Relaxed structures from a DFT study of these cases:
- interstitial Cl in PtAl2 (Fm-3m)
- a neutral Al vacancy in PtAl2 (Fm-3m)
- Cl trapped at a vacancy of Al in PtAl2 (Fm-3m)
- a neutral Pt vacancy in PtAl2 (Fm-3m)
- Cl trapped at a vacancy of Pt in PtAl2 (Fm-3m)
- Cl migration by the interstitial mechanism in PtAl2 (Fm-3m)

They can include metastable forms, forms that only their symmetry keeps from distorting, and reference structures, such as a clean host or a free molecule. Many lattices were held, and may come from another functional. Learned potentials proposed many of the starting structures, and made any amorphous part.

A supercell (64 Al, 1 Cl and 32 Pt atoms), relaxed in r2SCAN:
97
Lattice="0 -11.8049 0 -11.8049 0 0 0 0 -11.8049" pbc="T T T"
Al -8.962 -11.73 -11.726
Al -1.498 -10.346 -10.351
Al -10.335 -7.304 -10.355
Al -4.431 -4.417 -10.374
Al -7.17 -10.299 -10.302
Al -4.398 -10.333 -10.33
Al -7.387 -7.403 -10.341
Al -4.435 -7.386 -10.333
Al -1.525 -7.337 -10.344
Al -10.328 -4.417 -10.334
Al -7.394 -4.449 -10.324
Al -1.479 -4.426 -10.334
Al -10.407 -1.622 -10.267
Al -7.257 -1.593 -10.323
Al -4.397 -1.472 -10.324
Al -1.437 -1.45 -10.322
Cl -10.155 -9.867 -9.747
Pt -8.865 -5.928 -8.872
Pt -3.001 -5.862 -8.859
Pt -8.738 -0.134 -8.932
Pt -2.939 -0.006 -8.855
Pt -5.877 -8.831 -8.827
Pt -5.859 -2.991 -8.835
Pt -0.039 -3.001 -8.815
Pt -0.225 -8.69 -8.715
Al -7.376 -10.351 -7.393
Al -4.43 -10.338 -7.384
Al -7.402 -7.396 -7.392
Al -4.444 -7.367 -7.364
Al -10.322 -4.435 -7.384
Al -7.4 -4.442 -7.393
Al -1.505 -4.429 -7.356
Al -10.326 -1.472 -7.403
Al -7.367 -1.501 -7.393
Al -4.418 -1.471 -7.378
Al -1.478 -1.482 -7.377
Al -10.325 -10.349 -7.297
Al -1.517 -10.338 -7.344
Al -10.339 -7.341 -7.339
Al -1.584 -7.306 -7.311
Al -4.437 -4.43 -7.333
Pt -8.863 -8.876 -5.923
Pt -2.995 -8.86 -5.867
Pt -5.931 -5.903 -5.896
Pt -0.009 -5.879 -5.876
Pt -8.854 -2.944 -5.905
Pt -2.966 -2.944 -5.884
Pt -11.802 -0.005 -5.919
Pt -5.911 -0.014 -5.9
Al -4.431 -10.366 -4.413
Al -10.327 -10.336 -4.409
Al -7.392 -10.328 -4.442
Al -1.476 -10.337 -4.43
Al -10.32 -7.386 -4.432
Al -7.401 -7.397 -4.434
Al -1.506 -7.358 -4.429
Al -4.439 -7.347 -4.426
Al -10.319 -4.425 -4.42
Al -7.402 -4.436 -4.428
Al -4.428 -4.447 -4.444
Al -1.504 -4.426 -4.423
Al -10.332 -1.469 -4.442
Al -7.376 -1.488 -4.426
Al -4.42 -1.459 -4.42
Al -1.468 -1.464 -4.432
Pt -5.868 -8.838 -2.975
Pt -0.04 -8.817 -3
Pt -5.873 -2.988 -2.986
Pt -0.026 -2.976 -2.974
Pt -8.857 -5.911 -2.933
Pt -2.97 -5.889 -2.944
Pt -8.838 -0.02 -2.916
Pt -2.931 -0.005 -2.927
Al -10.409 -10.262 -1.607
Al -7.268 -10.324 -1.578
Al -10.355 -1.576 -1.574
Al -4.401 -10.329 -1.469
Al -10.337 -7.405 -1.463
Al -7.378 -7.399 -1.486
Al -4.421 -7.379 -1.468
Al -1.482 -7.377 -1.482
Al -10.334 -4.442 -1.467
Al -7.374 -4.429 -1.485
Al -4.424 -4.425 -1.456
Al -1.476 -4.431 -1.47
Al -7.309 -1.544 -1.541
Al -4.413 -1.494 -1.495
Al -1.443 -1.46 -1.462
Al -1.439 -10.321 -1.45
Pt -8.764 -8.928 -0.109
Pt -2.943 -8.854 -0.005
Pt -5.917 -5.907 -0.009
Pt -0.007 -5.909 -0.009
Pt -8.836 -2.921 -0.02
Pt -2.932 -2.928 -0.007
Pt -11.714 -0.045 -0.045
Pt -5.903 -0.037 -0.032

A supercell (64 Al, 1 Cl and 32 Pt atoms), relaxed in r2SCAN:
97
Lattice="0 -11.8049 0 -11.8049 0 0 0 0 -11.8049" pbc="T T T"
Al -8.899 -11.76 -11.76
Al -4.435 -4.42 -10.355
Al -7.212 -10.275 -10.276
Al -4.43 -10.337 -10.337
Al -1.548 -10.339 -10.338
Al -7.395 -7.409 -10.325
Al -4.425 -7.384 -10.337
Al -10.32 -7.307 -10.339
Al -1.508 -7.347 -10.341
Al -10.323 -4.426 -10.337
Al -7.388 -4.444 -10.329
Al -1.471 -4.429 -10.337
Al -10.383 -1.643 -10.277
Al -7.275 -1.58 -10.307
Al -4.41 -1.466 -10.329
Al -1.446 -1.46 -10.325
Cl -10.566 -10.098 -10.097
Pt -8.849 -5.914 -8.858
Pt -2.982 -5.873 -8.858
Pt -8.776 -0.078 -8.926
Pt -2.941 -0.006 -8.859
Pt -5.859 -8.82 -8.82
Pt -5.875 -2.979 -8.831
Pt -0.034 -2.996 -8.82
Pt -0.166 -8.688 -8.688
Al -7.395 -10.325 -7.409
Al -4.425 -10.337 -7.384
Al -7.38 -7.381 -7.38
Al -4.426 -7.358 -7.358
Al -10.322 -4.43 -7.383
Al -7.388 -4.432 -7.382
Al -4.43 -4.425 -7.351
Al -1.497 -4.428 -7.358
Al -10.335 -1.46 -7.409
Al -7.385 -1.47 -7.405
Al -4.422 -1.467 -7.381
Al -1.474 -1.475 -7.38
Al -10.321 -10.339 -7.307
Al -1.508 -10.341 -7.347
Al -10.319 -7.347 -7.347
Al -1.546 -7.308 -7.309
Pt -8.849 -8.859 -5.913
Pt -2.982 -8.858 -5.873
Pt -11.802 -5.873 -5.873
Pt -5.913 -5.893 -5.893
Pt -8.854 -2.934 -5.914
Pt -2.962 -2.942 -5.892
Pt -11.801 -0.006 -5.913
Pt -5.92 -0.001 -5.914
Al -4.435 -10.355 -4.42
Al -10.323 -10.337 -4.425
Al -7.388 -10.329 -4.444
Al -1.471 -10.337 -4.43
Al -10.323 -7.384 -4.43
Al -7.388 -7.382 -4.432
Al -4.43 -7.351 -4.425
Al -1.497 -7.358 -4.428
Al -10.305 -4.42 -4.42
Al -7.402 -4.432 -4.432
Al -4.409 -4.446 -4.446
Al -1.504 -4.426 -4.425
Al -10.331 -1.467 -4.444
Al -7.364 -1.49 -4.436
Al -4.423 -1.453 -4.432
Al -1.473 -1.466 -4.432
Pt -5.875 -8.831 -2.979
Pt -0.034 -8.82 -2.996
Pt -5.86 -2.996 -2.995
Pt -0.024 -2.979 -2.979
Pt -8.854 -5.914 -2.935
Pt -2.963 -5.893 -2.942
Pt -8.826 -0.029 -2.923
Pt -2.941 -0.001 -2.935
Al -10.383 -10.277 -1.644
Al -7.274 -10.307 -1.58
Al -10.353 -1.58 -1.58
Al -7.297 -1.559 -1.558
Al -4.41 -10.329 -1.466
Al -1.446 -10.325 -1.46
Al -10.334 -7.409 -1.46
Al -7.385 -7.405 -1.47
Al -4.422 -7.382 -1.466
Al -1.474 -7.381 -1.475
Al -10.331 -4.444 -1.467
Al -7.365 -4.437 -1.49
Al -4.423 -4.432 -1.453
Al -1.474 -4.433 -1.467
Al -4.419 -1.491 -1.491
Al -1.45 -1.47 -1.47
Pt -8.776 -8.928 -0.079
Pt -11.733 -0.079 -0.079
Pt -2.941 -8.859 -0.006
Pt -11.801 -5.913 -0.006
Pt -5.921 -5.914 -0.001
Pt -8.826 -2.923 -0.029
Pt -2.942 -2.934 -0.002
Pt -5.932 -0.029 -0.029

A supercell (64 Al, 1 Cl and 32 Pt atoms), relaxed in r2SCAN:
97
Lattice="0 -11.8049 0 -11.8049 0 0 0 0 -11.8049" pbc="T T T"
Al -10.854 -7.899 -10.832
Al -1.562 -10.426 -10.421
Al -7.305 -7.385 -10.422
Al -10.292 -4.431 -10.366
Al -7.219 -4.254 -10.419
Al -4.39 -1.443 -10.398
Al -10.35 -10.495 -10.342
Al -7.416 -10.307 -10.331
Al -4.457 -10.314 -10.31
Al -4.434 -7.374 -10.331
Al -1.614 -7.378 -10.312
Al -1.464 -4.462 -10.329
Al -4.396 -4.405 -10.335
Al -10.32 -1.51 -10.324
Al -1.459 -1.523 -10.309
Al -7.368 -1.433 -10.333
Pt -0.223 -9.068 -8.857
Pt -5.933 -8.836 -8.857
Cl -9.798 -7.511 -8.866
Pt -3.001 -5.879 -8.856
Pt -8.48 -5.557 -8.856
Pt -11.784 -3.004 -8.857
Pt -5.8 -2.839 -8.856
Pt -8.844 -0.025 -8.856
Pt -2.97 -0.033 -8.857
Al -10.351 -10.492 -7.371
Al -7.415 -10.306 -7.382
Al -4.457 -10.314 -7.403
Al -4.434 -7.375 -7.382
Al -1.611 -7.379 -7.402
Al -1.464 -4.461 -7.385
Al -4.396 -4.404 -7.377
Al -10.32 -1.51 -7.388
Al -1.459 -1.522 -7.404
Al -7.367 -1.433 -7.379
Al -1.561 -10.425 -7.293
Al -7.306 -7.383 -7.292
Al -10.29 -4.431 -7.348
Al -7.219 -4.253 -7.294
Al -4.39 -1.443 -7.314
Al -10.842 -7.887 -6.893
Pt -5.896 -11.785 -5.896
Pt -2.989 -8.878 -5.872
Pt -5.874 -5.871 -5.882
Pt -0.02 -5.913 -5.898
Pt -8.83 -2.929 -5.883
Pt -2.933 -2.949 -5.889
Pt -0.028 -0.073 -5.868
Pt -8.867 -8.899 -5.837
Al -10.358 -10.369 -4.413
Al -1.497 -10.362 -4.416
Al -7.372 -10.336 -4.413
Al -4.434 -10.342 -4.41
Al -7.388 -7.372 -4.428
Al -4.439 -7.369 -4.424
Al -1.494 -7.388 -4.426
Al -10.324 -4.445 -4.444
Al -7.365 -4.414 -4.41
Al -4.411 -4.407 -4.422
Al -1.466 -4.446 -4.427
Al -10.324 -1.505 -4.417
Al -7.354 -1.469 -4.428
Al -4.43 -1.475 -4.442
Al -1.489 -1.503 -4.401
Al -10.3 -7.347 -4.339
Pt -5.895 -8.855 -2.954
Pt -0.029 -8.879 -2.955
Pt -8.821 -5.867 -2.955
Pt -2.965 -5.9 -2.954
Pt 0.001 -2.968 -2.953
Pt -5.877 -2.929 -2.954
Pt -8.847 -0.027 -2.953
Pt -2.975 -0.03 -2.955
Al -10.299 -7.346 -1.572
Al -10.36 -10.37 -1.497
Al -1.497 -10.362 -1.493
Al -7.37 -10.338 -1.496
Al -4.434 -10.342 -1.498
Al -7.389 -7.372 -1.48
Al -4.44 -7.369 -1.484
Al -1.495 -7.39 -1.484
Al -10.323 -4.446 -1.464
Al -7.365 -4.415 -1.498
Al -4.412 -4.408 -1.486
Al -1.466 -4.446 -1.482
Al -10.323 -1.506 -1.49
Al -7.354 -1.47 -1.479
Al -4.43 -1.475 -1.466
Al -1.49 -1.503 -1.508
Pt -8.868 -8.901 -0.074
Pt -5.896 -11.786 -0.012
Pt -2.99 -8.878 -0.036
Pt -5.875 -5.872 -0.026
Pt -0.022 -5.914 -0.013
Pt -8.83 -2.93 -0.024
Pt -2.933 -2.95 -0.019
Pt -0.029 -0.074 -0.041

A supercell (64 Al, 1 Cl and 32 Pt atoms), relaxed in r2SCAN:
97
Lattice="0 -11.8049 0 -11.8049 0 0 0 0 -11.8049" pbc="T T T"
Pt -2.908 -8.874 -11.758
Pt -11.784 -5.946 -11.758
Al -9.097 -11.56 -11.563
Al -1.669 -7.185 -10.456
Al -1.404 -10.432 -10.434
Al -10.227 -7.452 -10.434
Al -4.447 -4.407 -10.359
Al -4.409 -10.309 -10.312
Al -7.231 -10.247 -10.25
Al -7.376 -7.392 -10.329
Al -4.451 -7.376 -10.31
Al -10.35 -4.445 -10.311
Al -7.403 -4.449 -10.311
Al -1.477 -4.402 -10.311
Al -10.41 -1.622 -10.251
Al -7.287 -1.567 -10.323
Al -4.405 -1.451 -10.311
Al -1.462 -1.477 -10.329
Pt -10.624 -10.036 -10.038
Pt -8.797 -0.056 -8.973
Pt -2.907 -11.755 -8.877
Pt -8.904 -5.947 -8.877
Pt -5.887 -8.818 -8.82
Pt -3.013 -5.84 -8.839
Pt -5.884 -2.97 -8.832
Pt -0.035 -2.966 -8.82
Cl -0.424 -8.43 -8.438
Al -10.228 -10.43 -7.455
Al -7.376 -10.327 -7.394
Al -4.451 -10.308 -7.379
Al -7.38 -7.386 -7.388
Al -4.488 -7.357 -7.359
Al -10.35 -4.403 -7.379
Al -7.425 -4.436 -7.402
Al -1.496 -4.365 -7.36
Al -10.332 -1.477 -7.395
Al -7.393 -1.461 -7.412
Al -1.467 -1.473 -7.389
Al -4.418 -1.428 -7.402
Al -4.451 -4.403 -7.319
Al -1.669 -10.453 -7.187
Al -10.206 -7.185 -7.187
Al -1.781 -7.071 -7.074
Pt -11.784 -11.754 -5.949
Pt -8.904 -8.874 -5.949
Pt -5.954 -5.874 -5.877
Pt -8.847 -2.924 -5.903
Pt -2.979 -2.899 -5.877
Pt -5.929 -0.007 -5.903
Pt -3.013 -8.837 -5.843
Pt -0.017 -5.84 -5.843
Al -7.403 -10.308 -4.451
Al -10.35 -1.451 -4.451
Al -4.447 -10.357 -4.409
Al -10.35 -10.308 -4.447
Al -1.477 -10.308 -4.405
Al -10.351 -7.377 -4.405
Al -7.425 -7.399 -4.439
Al -1.497 -7.356 -4.367
Al -4.451 -7.316 -4.405
Al -10.302 -4.406 -4.409
Al -7.404 -4.409 -4.412
Al -4.442 -4.411 -4.414
Al -1.537 -4.402 -4.406
Al -7.391 -1.463 -4.421
Al -4.444 -1.45 -4.412
Al -1.454 -1.428 -4.439
Pt -5.884 -8.829 -2.972
Pt -0.036 -8.817 -2.968
Pt -0.025 -2.969 -2.972
Pt -5.904 -2.949 -2.952
Pt -8.847 -5.9 -2.927
Pt -2.98 -5.873 -2.902
Pt -8.852 -0.002 -2.929
Pt -2.953 -0.007 -2.927
Al -7.286 -10.32 -1.571
Al -10.41 -10.248 -1.625
Al -10.338 -1.567 -1.57
Al -4.405 -10.309 -1.454
Al -1.462 -10.327 -1.48
Al -10.332 -7.391 -1.48
Al -7.393 -7.408 -1.464
Al -1.468 -7.385 -1.476
Al -10.35 -4.448 -1.454
Al -7.391 -4.418 -1.466
Al -4.445 -4.408 -1.452
Al -7.351 -1.503 -1.506
Al -4.435 -1.462 -1.465
Al -1.445 -1.461 -1.463
Al -4.418 -7.399 -1.431
Al -1.454 -4.436 -1.431
Pt -8.797 -8.97 -0.059
Pt -11.687 -0.056 -0.059
Pt -5.93 -5.9 -0.01
Pt -8.852 -2.926 -0.005
Pt -2.953 -2.924 -0.009
Pt -5.929 -0.002 -0.005

A supercell (64 Al, 1 Cl and 32 Pt atoms), relaxed in r2SCAN:
97
Lattice="0 -11.8049 0 -11.8049 0 0 0 0 -11.8049" pbc="T T T"
Pt -2.941 -8.837 -11.803
Pt -5.894 -5.883 -11.803
Al -9.577 -11.1 -11.097
Al -10.295 -7.242 -10.398
Al -4.44 -4.397 -10.351
Al -7.306 -1.532 -10.397
Al -7.137 -10.347 -10.345
Al -4.374 -10.32 -10.315
Al -1.469 -10.329 -10.33
Al -7.374 -7.388 -10.346
Al -4.439 -7.382 -10.316
Al -1.539 -7.323 -10.324
Al -10.34 -4.412 -10.321
Al -7.386 -4.441 -10.307
Al -1.491 -4.423 -10.318
Al -10.38 -1.637 -10.285
Al -4.386 -1.476 -10.302
Al -1.448 -1.457 -10.316
Cl -9.962 -9.54 -9.454
Pt -8.865 -5.903 -8.855
Pt -8.725 -0.174 -8.85
Pt -5.896 -8.845 -8.84
Pt -3.023 -5.846 -8.84
Pt -5.886 -2.95 -8.842
Pt -0.039 -2.996 -8.817
Pt -2.936 0 -8.834
Pt -0.259 -8.656 -8.686
Al -7.36 -10.352 -7.373
Al -4.432 -10.32 -7.378
Al -7.409 -7.402 -7.394
Al -4.469 -7.371 -7.367
Al -10.334 -4.424 -7.371
Al -7.402 -4.433 -7.386
Al -1.511 -4.415 -7.355
Al -10.34 -1.489 -7.387
Al -4.415 -1.462 -7.371
Al -1.481 -1.488 -7.371
Al -1.524 -10.317 -7.331
Al -10.344 -7.302 -7.295
Al -1.624 -7.283 -7.286
Al -4.462 -4.407 -7.333
Al -7.335 -1.521 -7.325
Al -10.272 -10.418 -7.21
Pt -8.862 -8.859 -5.891
Pt -5.936 -5.898 -5.892
Pt -0.036 -5.863 -5.86
Pt -8.857 -2.952 -5.88
Pt -2.975 -2.944 -5.873
Pt -5.887 -0.005 -5.876
Pt -0.025 -0.009 -5.903
Pt -3.016 -8.842 -5.848
Al -10.341 -10.325 -4.399
Al -7.383 -10.315 -4.433
Al -4.437 -10.349 -4.394
Al -1.489 -10.322 -4.422
Al -10.334 -7.373 -4.418
Al -7.4 -7.389 -4.423
Al -1.51 -7.358 -4.412
Al -4.46 -7.343 -4.404
Al -10.339 -4.419 -4.413
Al -7.392 -4.428 -4.422
Al -4.441 -4.442 -4.436
Al -1.507 -4.406 -4.402
Al -10.349 -1.473 -4.432
Al -7.362 -1.491 -4.416
Al -4.422 -1.467 -4.412
Al -1.473 -1.468 -4.419
Pt -0.04 -8.819 -2.99
Pt -5.881 -2.976 -2.97
Pt -8.835 -0.028 -2.969
Pt -5.887 -8.847 -2.941
Pt -8.858 -5.885 -2.943
Pt -2.977 -5.878 -2.939
Pt -0.009 -2.955 -2.949
Pt -2.943 -0.004 -2.94
Al -10.383 -10.287 -1.629
Al -7.309 -10.402 -1.524
Al -4.387 -10.31 -1.472
Al -1.45 -10.32 -1.454
Al -10.343 -7.392 -1.478
Al -4.418 -7.373 -1.458
Al -1.483 -7.375 -1.484
Al -7.34 -7.332 -1.512
Al -10.349 -4.436 -1.467
Al -7.362 -4.421 -1.485
Al -4.424 -4.42 -1.46
Al -1.476 -4.423 -1.466
Al -10.309 -1.504 -1.498
Al -7.345 -1.502 -1.496
Al -4.397 -1.512 -1.508
Al -1.465 -1.474 -1.471
Pt -8.736 -8.858 -0.163
Pt -0.026 -5.904 -0.005
Pt -8.835 -2.976 -0.023
Pt -2.943 -2.943 0
Pt -11.789 -0.028 -0.024
Pt -5.813 -0.047 -0.042

A supercell (63 Al, 1 Cl and 32 Pt atoms), relaxed in r2SCAN:
96
Lattice="0 -11.8049 0 -11.8049 0 0 0 0 -11.8049" pbc="T T T"
Pt -5.911 -11.792 -11.792
Pt -2.963 -8.845 -11.792
Pt -11.791 -5.913 -11.792
Pt -8.843 -2.965 -11.792
Pt -11.741 -11.743 -11.743
Pt -3.013 -3.015 -11.742
Al -10.331 -10.332 -10.332
Al -7.384 -10.321 -10.321
Al -4.432 -10.323 -10.323
Al -1.499 -10.33 -10.33
Al -10.319 -7.386 -10.321
Al -7.377 -7.379 -10.339
Al -4.434 -7.371 -10.321
Al -1.475 -7.379 -10.333
Al -10.322 -4.434 -10.323
Al -7.37 -4.436 -10.32
Al -4.423 -4.424 -10.332
Al -1.45 -4.427 -10.33
Al -10.329 -1.501 -10.33
Al -7.377 -1.476 -10.333
Al -4.426 -1.452 -10.33
Al -1.474 -1.476 -10.242
Pt -0.004 -8.856 -8.856
Pt -2.945 -5.901 -8.856
Pt -5.9 -2.947 -8.856
Pt -8.855 -0.005 -8.856
Pt -2.963 -11.792 -8.845
Pt -5.913 -8.843 -8.842
Pt -8.841 -5.915 -8.842
Pt -11.791 -2.965 -8.845
Al -10.32 -10.321 -7.385
Al -7.377 -10.34 -7.378
Al -4.434 -10.321 -7.371
Al -1.475 -10.333 -7.378
Al -10.338 -7.378 -7.378
Al -7.377 -7.379 -7.378
Al -4.415 -7.379 -7.378
Al -1.475 -7.379 -7.378
Al -10.32 -4.436 -7.371
Al -7.377 -4.417 -7.378
Al -4.434 -4.436 -7.386
Al -1.475 -4.424 -7.378
Al -10.332 -1.476 -7.378
Al -7.377 -1.476 -7.378
Al -4.423 -1.476 -7.378
Al -1.475 -1.476 -7.379
Pt -11.791 -11.792 -5.912
Pt -2.945 -8.857 -5.9
Pt -8.841 -8.842 -5.914
Pt -5.913 -5.915 -5.914
Pt -0.004 -5.901 -5.9
Pt -2.964 -2.965 -5.912
Pt -8.855 -2.946 -5.9
Pt -5.899 -0.005 -5.901
Al -1.474 -1.476 -4.514
Al -10.322 -10.323 -4.434
Al -7.37 -10.321 -4.436
Al -4.423 -10.332 -4.424
Al -1.45 -10.33 -4.427
Al -10.319 -7.371 -4.436
Al -7.377 -7.378 -4.417
Al -4.434 -7.386 -4.435
Al -1.475 -7.379 -4.424
Al -10.331 -4.424 -4.424
Al -7.384 -4.436 -4.436
Al -4.432 -4.434 -4.434
Al -1.499 -4.427 -4.427
Al -10.329 -1.451 -4.427
Al -7.377 -1.476 -4.424
Al -4.426 -1.5 -4.427
Pt -8.843 -11.792 -2.965
Pt -3.013 -11.742 -3.015
Pt -11.791 -8.845 -2.965
Pt -2.963 -5.912 -2.964
Pt -11.741 -3.015 -3.014
Pt -5.911 -2.965 -2.965
Pt -5.9 -8.856 -2.946
Pt -8.855 -5.901 -2.946
Al -10.329 -10.33 -1.5
Al -7.377 -10.333 -1.476
Al -4.426 -10.33 -1.452
Al -1.474 -10.242 -1.476
Al -10.332 -7.379 -1.476
Al -7.377 -7.378 -1.476
Al -4.423 -7.379 -1.476
Al -1.474 -7.379 -1.476
Al -1.474 -4.515 -1.476
Al -10.329 -4.427 -1.451
Al -7.377 -4.424 -1.476
Al -4.426 -4.427 -1.5
Al -10.241 -1.476 -1.476
Al -7.377 -1.476 -1.476
Al -4.513 -1.476 -1.476
Cl -1.474 -1.477 -1.477
Pt -8.855 -8.856 -0.005
Pt -5.899 -5.901 -0.005

A supercell (64 Al, 1 Cl and 31 Pt atoms), relaxed in r2SCAN:
96
Lattice="0 -11.8049 0 -11.8049 0 0 0 0 -11.8049" pbc="T T T"
Al -7.348 -10.341 -10.339
Al -4.458 -10.341 -10.339
Al -7.381 -7.382 -10.332
Al -4.425 -7.382 -10.332
Al -10.34 -7.35 -10.341
Al -1.466 -7.349 -10.34
Al -10.338 -4.456 -10.337
Al -1.468 -4.457 -10.338
Al -7.379 -4.428 -10.331
Al -4.427 -4.428 -10.331
Al -7.351 -1.47 -10.338
Al -4.456 -1.469 -10.338
Al -10.154 -1.654 -10.154
Al -1.653 -1.655 -10.152
Al -10.149 -10.151 -10.149
Al -1.656 -10.151 -10.149
Pt 0 -8.86 -8.86
Pt -0.001 -2.951 -8.856
Pt -8.858 -0.002 -8.858
Pt -2.946 -0.002 -8.859
Pt -5.902 -8.844 -8.844
Pt -8.845 -5.906 -8.844
Pt -2.962 -5.905 -8.844
Pt -5.903 -2.963 -8.841
Al -7.382 -10.332 -7.382
Al -4.424 -10.332 -7.382
Al -10.333 -7.383 -7.382
Al -7.375 -7.377 -7.376
Al -4.43 -7.377 -7.375
Al -1.473 -7.383 -7.383
Al -10.332 -4.428 -7.379
Al -7.378 -4.431 -7.377
Al -4.428 -4.431 -7.377
Al -1.475 -4.428 -7.379
Al -10.339 -1.468 -7.35
Al -7.38 -1.473 -7.379
Al -4.426 -1.473 -7.38
Al -10.34 -10.341 -7.349
Al -1.465 -10.341 -7.349
Al -1.467 -1.468 -7.35
Pt -5.903 -11.801 -5.904
Pt -8.845 -8.844 -5.904
Pt -2.961 -8.845 -5.904
Pt -5.904 -5.901 -5.903
Pt -0.002 -5.907 -5.903
Pt -8.844 -2.963 -5.903
Pt -2.963 -2.962 -5.903
Pt 0 -0.004 -5.9
Al -10.339 -10.34 -4.456
Al -1.467 -10.34 -4.456
Al -10.338 -1.47 -4.454
Al -1.468 -1.469 -4.454
Al -7.382 -10.331 -4.425
Al -4.425 -10.331 -4.425
Al -10.333 -7.383 -4.425
Al -7.376 -7.378 -4.432
Al -4.429 -7.377 -4.432
Al -1.474 -7.384 -4.424
Al -10.332 -4.428 -4.427
Al -7.378 -4.431 -4.429
Al -4.428 -4.431 -4.429
Al -1.475 -4.428 -4.427
Al -7.38 -1.473 -4.427
Al -4.427 -1.473 -4.427
Pt -5.903 -8.843 -2.963
Pt -8.844 -5.906 -2.963
Pt -2.962 -5.906 -2.963
Pt -5.903 -2.963 -2.964
Pt -0.001 -8.86 -2.946
Pt -0.001 -2.951 -2.949
Pt -8.857 -0.002 -2.948
Pt -2.95 -0.001 -2.948
Al -10.147 -10.15 -1.658
Al -1.659 -10.148 -1.658
Al -10.151 -1.657 -1.653
Al -1.656 -1.657 -1.654
Al -7.348 -10.339 -1.467
Al -4.458 -10.339 -1.467
Al -10.339 -7.351 -1.466
Al -7.381 -7.382 -1.474
Al -4.425 -7.382 -1.474
Al -1.467 -7.35 -1.466
Al -10.337 -4.456 -1.469
Al -1.47 -4.456 -1.468
Al -7.379 -4.429 -1.475
Al -4.427 -4.428 -1.475
Al -7.351 -1.47 -1.468
Al -4.456 -1.47 -1.468
Pt -8.858 -8.86 0
Pt -2.948 -8.86 0.001
Pt -5.903 -5.907 0
Pt 0 -5.899 -0.002
Pt -8.856 -2.952 0
Pt -2.951 -2.951 0.001
Cl -11.801 -0.034 -0.022
Pt -5.904 -0.004 -0.002
